Relaxed crystal structures

Zr6FeIn2 (P-62m), relaxed in BEEF-vdW:
{"group": "P-62m", "cell": {"a": 8.181, "c": 3.379}, "sites": [["Zr", "3f", 0.3837, 0, 0], ["Zr", "3g", 0.7588, 0, 0.5], ["Fe", "1a", 0, 0, 0], ["In", "2d", "1/3", "2/3", 0.5]]}
